Relaxed crystal structures

SrWN3 (P1), relaxed in r2SCAN:
{"group": "P1", "cell": {"a": 3.666, "b": 6.343, "c": 6.63, "alpha": 110.07, "beta": 96.37, "gamma": 91.06}, "sites": [["Sr", "1a", 0, 0, 0], ["Sr", "1a", 0.063, 0.531, 0.4702], ["W", "1a", 0.4754, 0.5088, 0.9824], ["W", "1a", 0.5509, 0.0313, 0.477], ["N", "1a", 0.068, 0.101, 0.4238], ["N", "1a", 0.5142, 0.3341, 0.1436], ["N", "1a", 0.5217, 0.8064, 0.1672], ["N", "1a", 0.5648, 0.8615, 0.6422], ["N", "1a", 0.6461, 0.3712, 0.6832], ["N", "1a", 0.9494, 0.4867, 0.8472]]}

SrWN3 (C2/m), relaxed in r2SCAN:
{"group": "C2/m", "cell": {"a": 7.939, "b": 6.341, "c": 6.674, "beta": 105.47}, "sites": [["Sr", "4i", 0.2318, 0, 0.6659], ["W", "4i", 0.2598, 0, 0.1673], ["N", "4e", 0.25, 0.25, 0], ["N", "4i", 0.0856, 0, 0.2863], ["N", "4i", 0.4566, 0, 0.3995]]}

MgWO4 (P2/c), relaxed in r2SCAN:
{"group": "P2/c", "cell": {"a": 4.685, "b": 5.687, "c": 4.923, "beta": 90.5}, "sites": [["Mg", "2e", 0, 0.1713, 0.25], ["W", "2f", 0.5, 0.6827, 0.25], ["O", "4g", 0.243, 0.1229, 0.5995], ["O", "4g", 0.284, 0.3926, 0.0633]]}
